Relaxed crystal structures

Mg3Si4O10(OH)2 (P-1), relaxed in r2SCAN+rVV10:
{"group": "P-1", "cell": {"a": 5.274, "b": 5.273, "c": 9.343, "alpha": 84.03, "beta": 79.78, "gamma": 60.15}, "sites": [["Mg", "1a", 0, 0, 0], ["Mg", "2i", 0.3334, 0.3334, 0.9998], ["H", "2i", 0.0649, 0.3403, 0.7808], ["Si", "2i", 0.2464, 0.9888, 0.2952], ["Si", "2i", 0.4206, 0.6781, 0.7048], ["O", "2i", 0.0335, 0.3379, 0.8854], ["O", "2i", 0.1044, 0.8795, 0.6466], ["O", "2i", 0.2987, 0.9958, 0.1188], ["O", "2i", 0.3689, 0.6717, 0.8812], ["O", "2i", 0.3633, 0.1849, 0.3555], ["O", "2i", 0.4282, 0.6532, 0.3535]]}

MgGa2H8 (P-3m1), relaxed in r2SCAN+rVV10:
{"group": "P-3m1", "cell": {"a": 5.203, "c": 5.65}, "sites": [["Mg", "1a", 0, 0, 0], ["Ga", "2d", "1/3", "2/3", 0.3061], ["H", "2d", "1/3", "2/3", 0.5803], ["H", "6i", 0.1701, 0.8299, 0.1989]]}
